Relaxed point defects in La3InN (Cmcm)

Each is one defect in a periodic cell, named by the atoms that it adds and removes. Nearby atoms may have rearranged, and its site needn't be the most stable one. Unless it was free, the lattice is the bulk crystal's, which may come from another functional.

One N vacancy (In10La30N9), relaxed in r2SCAN:
49
Lattice="0 0 10.6253 -9.5023 -6.803 0 19.0046 0 0" pbc="T T T"
N 3.851 0 0
N 7.623 0 0
N 11.381 0 0
N 15.154 0 0
La -2.035 -1.665 0.391
La 2.035 -1.665 0.391
La 5.732 -1.656 0.397
La 9.502 -1.671 0.385
La 13.273 -1.656 0.397
In -3.821 -3.415 2.644
In 0 -3.374 2.627
In 3.821 -3.415 2.644
La -5.717 -6.275 2.69
La -1.867 -6.277 2.66
La 1.867 -6.277 2.66
La 5.717 -6.275 2.69
In 7.612 -3.398 2.669
In 11.392 -3.398 2.669
La 9.502 -6.223 2.829
La -1.926 -1.665 4.897
La 1.926 -1.665 4.897
La 5.72 -1.656 4.915
La 9.502 -1.66 4.93
La 13.285 -1.656 4.915
N 0 0 5.313
N 3.838 0 5.313
N 7.597 0 5.313
N 11.408 0 5.313
N 15.167 0 5.313
La -3.782 -5.147 5.71
La 0 -5.144 5.695
La 3.782 -5.147 5.71
La 7.576 -5.138 5.728
La 11.428 -5.138 5.728
La 0 -0.58 7.796
La 3.785 -0.528 7.935
La 15.22 -0.528 7.935
In -1.89 -3.405 7.956
In 1.89 -3.405 7.956
In 5.681 -3.388 7.981
In 9.502 -3.429 7.999
In 13.323 -3.388 7.981
La 7.636 -0.526 7.965
La 11.369 -0.526 7.965
La -3.77 -5.147 10.228
La 0 -5.132 10.24
La 3.77 -5.147 10.228
La 7.468 -5.138 10.234
La 11.537 -5.138 10.234
